Relaxed point defects in SrCaO4 (C2)

Each is one defect in a periodic cell, named by the atoms that it adds and removes. Nearby atoms may have rearranged, and its site needn't be the most stable one. Unless it was free, the lattice is the bulk crystal's, which may come from another functional.

One interstitial H atom (Ca9HO36Sr9, charge +1), loosely relaxed in r2SCAN:
55
Lattice="6.9461 -1.8646 -6.3553 -7.0689 1.8646 -6.3623 -3.5038 9.3232 -0.0017" pbc="T T T"
O -2.288 7.44 -11.571
O -2.366 3.805 -11.48
O 0.384 1.125 -10.481
O -3.168 6.86 -10.515
O -2.765 2.98 -10.297
Ca 1.683 3.01 -9.576
Ca -1.842 5.206 -9.555
Ca -1.834 0.791 -9.529
H -1.756 2.993 -9.543
Ca -5.369 6.633 -9.532
Ca -1.815 8.664 -9.537
O -0.83 2.966 -8.796
O -4.042 1.085 -8.593
O 2.921 1.172 -8.577
O -4.05 4.848 -8.585
O -0.519 6.851 -8.578
O -4.077 8.472 -8.532
O -1.311 3.763 -7.629
O -4.8 1.801 -7.513
O 2.131 1.887 -7.522
O -4.823 5.541 -7.5
O 2.176 5.575 -7.527
O -1.328 7.49 -7.495
O -4.774 9.259 -7.453
Sr 3.48 0.026 -6.373
Sr -0.051 1.839 -6.351
Sr -3.551 3.689 -6.37
Sr 3.438 3.759 -6.389
Sr -0.042 5.586 -6.395
Sr -7.029 9.282 -6.35
Sr -7.046 5.578 -6.345
Sr -3.52 7.41 -6.316
O 1.171 7.424 -5.253
O 1.3 0.009 -5.195
O -2.253 1.854 -5.242
O -5.794 3.688 -5.209
O 1.209 3.69 -5.234
O -2.244 5.528 -5.236
O -5.757 7.426 -5.179
O -3.009 4.829 -4.153
O 0.486 6.612 -4.182
O -2.989 1.14 -4.147
O 0.511 2.932 -4.14
O -6.542 6.732 -4.104
O -2.959 8.592 -4.131
Ca -1.753 2.983 -3.18
Ca -1.767 6.684 -3.175
Ca -5.231 8.615 -3.182
Ca 1.76 1.104 -3.134
O -4.025 6.715 -2.253
O -0.494 1.142 -2.195
O -0.522 4.845 -2.206
O -1.262 1.852 -1.123
O -1.275 5.554 -1.122
Sr -3.482 9.288 -0.011

One interstitial H atom (Ca9HO36Sr9, charge -1), loosely relaxed in r2SCAN:
55
Lattice="6.9461 -1.8646 -6.3553 -7.0689 1.8646 -6.3623 -3.5038 9.3232 -0.0017" pbc="T T T"
Sr -0.152 0.073 -12.698
O -2.38 7.628 -11.745
O -2.395 3.69 -11.537
O -2.459 6.533 -10.768
O 0.475 1.151 -10.461
O -3.052 2.918 -10.422
H -3.458 7.346 -9.85
Ca -1.682 8.629 -9.576
Ca 1.659 3.006 -9.495
Ca -1.796 4.779 -9.517
Ca -5.648 6.68 -9.46
Ca -1.73 0.914 -9.373
O -3.877 8.018 -9.234
O -4.178 1.155 -8.607
O -4.152 4.928 -8.621
O 2.928 1.178 -8.514
O -0.588 3.018 -8.519
O -0.574 6.719 -8.528
O -4.859 1.943 -7.518
O -1.359 3.75 -7.457
O -4.955 5.571 -7.523
O 2.141 5.622 -7.463
O -1.297 7.507 -7.473
O 2.136 1.871 -7.448
O -4.913 9.487 -7.303
Sr -3.667 7.611 -6.599
Sr -3.602 3.817 -6.381
Sr -7.037 9.403 -6.369
Sr 3.429 -0.005 -6.278
Sr -0.154 1.842 -6.316
Sr 3.422 3.759 -6.339
Sr -0.101 5.61 -6.331
Sr -7.134 5.657 -6.3
O 1.213 -0.005 -5.209
O 1.201 3.744 -5.155
O -5.819 3.805 -5.203
O -2.391 5.703 -5.242
O 1.198 7.427 -5.176
O -5.833 7.46 -5.194
O -2.435 2.036 -5.138
O -2.955 1.112 -4.086
O 0.414 2.974 -4.126
O -3.049 4.92 -4.135
O -6.502 6.688 -4.09
O 0.387 6.744 -4.116
O -3.086 8.639 -4.144
Ca 1.715 1.141 -3.182
Ca -1.867 6.793 -3.191
Ca -5.284 8.574 -3.179
Ca -1.843 3.017 -3.134
O -0.569 1.167 -2.201
O -0.689 4.862 -2.181
O -4.074 6.743 -2.187
O -1.304 1.902 -1.114
O -1.334 5.667 -1.111

Y in place of one Sr atom (Ca9O36Sr8Y, charge +1), relaxed in r2SCAN:
54
Lattice="6.9461 -1.8646 -6.3553 -7.0689 1.8646 -6.3623 -3.5038 9.3232 -0.0017" pbc="T T T"
O -2.479 7.614 -11.676
O -2.357 3.708 -11.584
O 0.378 1.046 -10.623
O -3.067 6.779 -10.567
O -3.078 2.966 -10.495
Ca 1.659 2.954 -9.563
Ca -1.848 1.129 -9.533
Ca -1.834 4.835 -9.549
Ca -5.339 6.726 -9.549
Ca -1.833 8.563 -9.536
O 2.899 1.102 -8.594
O -0.572 2.971 -8.611
O -4.087 4.866 -8.609
O -0.593 6.69 -8.594
O -4.093 8.605 -8.592
O -4.197 1.153 -8.521
O 2.167 1.853 -7.52
O -1.32 3.69 -7.529
O -4.837 5.581 -7.523
O -1.329 7.421 -7.509
O -4.874 9.303 -7.518
O -4.958 1.859 -7.432
O 2.292 5.738 -7.414
Sr -0.068 1.838 -6.361
Y -7.072 1.91 -6.37
Sr -3.54 3.725 -6.397
Sr 3.433 3.713 -6.357
Sr -7.066 5.628 -6.384
Sr -0.051 5.567 -6.374
Sr -3.568 7.451 -6.367
Sr 3.418 -0.016 -6.348
Sr -7.084 9.325 -6.348
O -5.849 3.643 -5.361
O 1.331 7.451 -5.305
O 1.208 -0.018 -5.21
O -2.311 1.865 -5.208
O 1.209 3.7 -5.206
O -2.288 5.577 -5.21
O -5.803 7.457 -5.226
O 0.56 6.759 -4.21
O -3.003 1.107 -4.112
O 0.461 2.978 -4.125
O -3.047 4.843 -4.141
O -6.505 6.678 -4.149
O -3.042 8.588 -4.127
Ca 1.728 1.14 -3.191
Ca -1.786 2.984 -3.172
Ca -1.811 6.722 -3.181
Ca -5.29 8.565 -3.186
O -0.552 4.864 -2.24
O -4.067 6.764 -2.166
O -0.482 1.047 -2.098
O -1.295 5.595 -1.156
O -1.229 1.78 -1.026

Y in place of one Sr atom (Ca9O36Sr8Y, charge -1), loosely relaxed in r2SCAN:
54
Lattice="6.9461 -1.8646 -6.3553 -7.0689 1.8646 -6.3623 -3.5038 9.3232 -0.0017" pbc="T T T"
O -2.488 7.594 -11.64
O -2.384 3.791 -11.532
O 0.529 1.042 -10.519
O -3.044 2.972 -10.461
O -3.077 6.773 -10.509
Ca -1.731 0.998 -9.763
Ca 1.614 2.961 -9.511
Ca -1.837 4.865 -9.481
Ca -1.809 8.55 -9.547
Ca -5.461 6.766 -9.43
O -7.37 9.856 -9.073
O 2.918 1.114 -8.556
O -0.588 3.013 -8.566
O -4.109 4.93 -8.567
O -4.055 8.555 -8.585
O -0.585 6.731 -8.535
O 2.177 1.852 -7.478
O -1.255 3.799 -7.463
O -4.875 5.621 -7.472
O -1.325 7.49 -7.473
O -4.764 9.341 -7.515
O 2.277 5.741 -7.449
O -5.014 2.015 -7.323
Sr -7.152 9.447 -6.591
Y -7.002 2.018 -6.429
Sr -3.616 3.704 -6.402
Sr -3.57 7.47 -6.359
Sr 3.556 -0.006 -6.339
Sr -0.045 1.891 -6.341
Sr 3.362 3.77 -6.278
Sr -7.113 5.683 -6.33
Sr 0.032 5.813 -6.205
O 1.553 7.613 -5.579
O -2.291 1.835 -5.26
O 1.228 -0.028 -5.208
O -5.932 3.829 -5.233
O -2.315 5.551 -5.209
O -5.858 7.533 -5.244
O 1.123 3.829 -5.121
O -3.043 1.117 -4.179
O -3.105 4.779 -4.18
O 0.5 2.945 -4.076
O -6.525 6.754 -4.133
O -3.043 8.552 -4.148
O 0.235 6.796 -3.487
Ca -1.794 2.931 -3.209
Ca -5.322 8.58 -3.199
Ca 1.807 0.957 -3.084
Ca -2.006 6.583 -3.121
O -0.526 1.022 -2.272
O -4.162 6.693 -2.179
O -0.754 4.702 -2.116
O -1.063 1.933 -1.212
O -1.39 5.582 -1.081

Y in place of one Sr atom (Ca9O36Sr8Y, atomic moments summing to 0.9 μB), relaxed in r2SCAN:
54
Lattice="6.9461 -1.8646 -6.3553 -7.0689 1.8646 -6.3623 -3.5038 9.3232 -0.0017" pbc="T T T"
O -2.356 3.758 -11.608
O -2.496 7.593 -11.638
O 0.393 1.032 -10.56
O -3.026 2.971 -10.517
O -3.077 6.745 -10.537
Ca -1.818 1.081 -9.552
Ca -5.329 6.681 -9.555
Ca 1.648 2.978 -9.535
Ca -1.841 4.822 -9.54
Ca -1.837 8.55 -9.538
O -7.489 10.29 -8.839
O 2.899 1.101 -8.588
O -0.566 2.981 -8.579
O -4.082 4.852 -8.578
O -0.607 6.692 -8.59
O -4.089 8.555 -8.58
O 2.178 1.856 -7.507
O -1.342 3.683 -7.503
O -4.848 5.574 -7.508
O -1.321 7.432 -7.494
O -4.817 9.298 -7.495
O 2.286 5.759 -7.432
O -5.097 1.98 -7.228
Sr -7.143 9.43 -6.489
Y -7.031 1.967 -6.372
Sr -3.606 3.695 -6.365
Sr 3.429 3.751 -6.366
Sr -0.043 5.555 -6.393
Sr -7.076 5.682 -6.386
Sr -3.576 7.436 -6.359
Sr 3.433 -0.009 -6.328
Sr -0.056 1.826 -6.335
O 1.341 7.432 -5.339
O 1.227 -0.047 -5.2
O -2.291 1.858 -5.212
O 1.208 3.682 -5.214
O -5.939 3.788 -5.237
O -2.289 5.565 -5.211
O -5.855 7.525 -5.242
O 0.62 6.668 -4.269
O -3.037 1.13 -4.133
O 0.507 2.931 -4.114
O -3.055 4.836 -4.14
O -6.511 6.727 -4.144
O -3.07 8.583 -4.135
Ca -1.775 2.98 -3.179
Ca -1.794 6.732 -3.205
Ca -5.311 8.593 -3.199
Ca 1.792 0.996 -3.074
O -0.552 4.862 -2.26
O -4.081 6.775 -2.183
O -0.545 1.076 -2.141
O -1.319 5.587 -1.191
O -1.226 1.831 -1.037

Y in place of one Sr atom (Ca9O36Sr8Y, charge +1), relaxed in HSE06:
54
Lattice="6.9461 -1.8646 -6.3553 -7.0689 1.8646 -6.3623 -3.5038 9.3232 -0.0017" pbc="T T T"
O -2.489 7.614 -11.668
O -2.377 3.714 -11.573
O 0.392 1.037 -10.646
O -3.051 6.783 -10.582
O -3.063 2.959 -10.506
Ca 1.656 2.952 -9.558
Ca -1.83 4.828 -9.552
Ca -5.34 6.721 -9.55
Ca -1.841 1.12 -9.541
Ca -1.833 8.556 -9.534
O 2.881 1.1 -8.583
O -0.59 2.963 -8.598
O -4.103 4.86 -8.599
O -0.611 6.687 -8.582
O -4.111 8.601 -8.579
O -4.228 1.148 -8.499
O 2.185 1.859 -7.527
O -1.302 3.696 -7.536
O -4.818 5.585 -7.532
O -1.311 7.428 -7.516
O -4.859 9.31 -7.524
O -4.956 1.863 -7.43
O 2.303 5.737 -7.419
Sr -0.066 1.846 -6.36
Y -7.07 1.911 -6.371
Sr -3.542 3.731 -6.395
Sr 3.433 3.72 -6.356
Sr -7.067 5.63 -6.38
Sr -0.052 5.579 -6.369
Sr -3.566 7.457 -6.369
Sr -7.083 9.332 -6.351
Sr 3.422 -0.014 -6.346
O -5.866 3.639 -5.363
O 1.334 7.454 -5.307
O 1.195 -0.013 -5.207
O -2.326 1.87 -5.202
O 1.191 3.704 -5.196
O -2.306 5.582 -5.199
O -5.818 7.463 -5.219
O -3.039 4.843 -4.152
O -6.483 6.675 -4.162
O 0.593 6.76 -4.233
O -2.985 1.106 -4.126
O 0.477 2.97 -4.134
O -3.026 8.585 -4.145
Ca 1.727 1.128 -3.188
Ca -1.79 2.983 -3.18
Ca -1.82 6.718 -3.176
Ca -5.291 8.561 -3.186
O -0.573 4.86 -2.227
O -0.497 1.038 -2.078
O -4.08 6.769 -2.149
O -1.279 5.597 -1.161
O -1.212 1.778 -1.027

Y in place of one Sr atom (Ca9O36Sr8Y, atomic moments summing to 0.9 μB), relaxed in HSE06:
54
Lattice="6.9461 -1.8646 -6.3553 -7.0689 1.8646 -6.3623 -3.5038 9.3232 -0.0017" pbc="T T T"
O -2.369 3.764 -11.601
O -2.509 7.591 -11.633
O 0.409 1.019 -10.579
O -3.065 6.749 -10.553
O -3.006 2.974 -10.53
Ca -1.813 1.075 -9.558
Ca -5.331 6.677 -9.558
Ca 1.646 2.976 -9.533
Ca -1.837 4.819 -9.542
Ca -1.831 8.543 -9.539
O -7.496 10.278 -8.838
O 2.882 1.099 -8.573
O -0.58 2.975 -8.568
O -4.097 4.851 -8.568
O -0.623 6.689 -8.573
O -4.102 8.553 -8.565
O 2.191 1.861 -7.513
O -1.321 3.689 -7.511
O -4.83 5.581 -7.517
O -1.305 7.435 -7.498
O -4.801 9.305 -7.504
O 2.299 5.756 -7.437
O -5.097 1.983 -7.236
Sr -7.143 9.433 -6.487
Y -7.025 1.969 -6.374
Sr -3.611 3.703 -6.367
Sr 3.425 3.75 -6.362
Sr -0.044 5.566 -6.385
Sr -7.076 5.686 -6.384
Sr -3.576 7.444 -6.357
Sr 3.434 -0.004 -6.327
Sr -0.056 1.832 -6.332
O 1.337 7.444 -5.337
O 1.21 -0.042 -5.193
O -2.308 1.867 -5.208
O 1.188 3.685 -5.205
O -5.961 3.788 -5.229
O -2.309 5.569 -5.202
O -5.867 7.524 -5.238
O 0.652 6.668 -4.287
O -3.044 4.832 -4.154
O -6.492 6.724 -4.161
O -3.018 1.127 -4.15
O 0.517 2.93 -4.125
O -3.054 8.578 -4.149
Ca -1.78 2.972 -3.178
Ca -1.805 6.722 -3.202
Ca -5.313 8.586 -3.203
Ca 1.791 0.989 -3.074
O -0.576 4.859 -2.246
O -4.097 6.773 -2.165
O -0.564 1.066 -2.12
O -1.304 5.594 -1.192
O -1.205 1.829 -1.035

Y in place of one Sr atom (Ca9O36Sr8Y, charge -1), relaxed in HSE06:
54
Lattice="6.9461 -1.8646 -6.3553 -7.0689 1.8646 -6.3623 -3.5038 9.3232 -0.0017" pbc="T T T"
O -2.487 7.599 -11.636
O -2.402 3.79 -11.512
O 0.534 1.034 -10.54
O -3.035 2.968 -10.464
O -3.051 6.787 -10.527
Ca -1.735 0.968 -9.787
Ca 1.61 2.958 -9.512
Ca -1.833 4.857 -9.479
Ca -1.807 8.549 -9.55
Ca -5.462 6.75 -9.423
O -7.334 9.784 -9.098
O -0.593 3.012 -8.562
O -4.124 4.925 -8.551
O -4.075 8.548 -8.577
O 2.9 1.119 -8.537
O -0.598 6.731 -8.52
O 2.19 1.866 -7.482
O -1.232 3.8 -7.48
O -4.86 5.623 -7.477
O 2.286 5.729 -7.459
O -1.306 7.495 -7.477
O -4.75 9.338 -7.526
O -5.002 2.016 -7.347
Sr -7.154 9.455 -6.595
Y -6.999 2.009 -6.443
Sr -3.617 3.71 -6.399
Sr -3.565 7.485 -6.352
Sr 3.551 0.005 -6.332
Sr -0.06 1.898 -6.342
Sr 3.367 3.785 -6.269
Sr -7.119 5.689 -6.316
Sr 0.039 5.833 -6.19
O 1.557 7.645 -5.601
O 1.206 -0.017 -5.188
O -2.311 1.844 -5.245
O -5.954 3.816 -5.231
O -2.348 5.558 -5.202
O -5.871 7.535 -5.232
O 1.112 3.841 -5.114
O -3.025 1.12 -4.179
O -3.096 4.776 -4.191
O 0.502 2.964 -4.093
O -6.508 6.758 -4.141
O -3.028 8.551 -4.147
O 0.223 6.753 -3.524
Ca -1.793 2.939 -3.206
Ca -5.322 8.579 -3.195
Ca 1.8 0.956 -3.087
Ca -2.008 6.575 -3.122
O -0.528 1.016 -2.253
O -4.172 6.692 -2.164
O -0.787 4.709 -2.082
O -1.029 1.94 -1.228
O -1.394 5.586 -1.067

One interstitial H atom (Ca6HO24Sr6, net moment 1 μB), relaxed in r2SCAN with the lattice free:
37
Lattice="7.033 -3.7705 -0.0031 -3.4443 -3.7406 6.3745 -7.0236 -7.5272 -0.04" pbc="T T T"
Sr -3.506 -9.381 0.014
Sr -6.984 -7.504 -0.031
Sr -3.503 -5.582 0.053
Sr -0.013 -3.708 0.056
O 1.27 -9.38 1.135
O -2.221 -7.495 1.144
O 1.288 -5.651 1.134
O 4.818 -3.778 1.146
O -2.294 -3.659 1.24
O 1.268 -1.846 1.2
O 0.6 -10.162 2.213
O -2.92 -8.276 2.211
O 0.558 -6.417 2.193
O 4.171 -4.533 2.17
O -2.946 -4.491 2.293
O 0.557 -2.604 2.274
Ca -1.621 -10.14 3.167
Ca -5.215 -8.271 3.19
Ca 1.814 -8.269 3.19
Ca -1.716 -6.4 3.193
Ca 1.742 -4.581 3.195
Ca -1.691 -2.637 3.262
O -3.761 -10.545 3.732
O -7.513 -8.264 4.142
O -0.467 -8.225 4.16
O -3.989 -6.359 4.164
O 3.039 -6.382 4.179
O -0.487 -4.509 4.193
H -4.376 -9.798 4.673
O -4.725 -13.19 5.222
O -8.181 -11.258 5.239
O -1.134 -11.245 5.227
O -1.193 -7.49 5.244
O -4.705 -5.597 5.233
O -4.782 -9.197 5.406
Sr -3.429 -11.251 6.31
Sr 0.067 -9.373 6.333
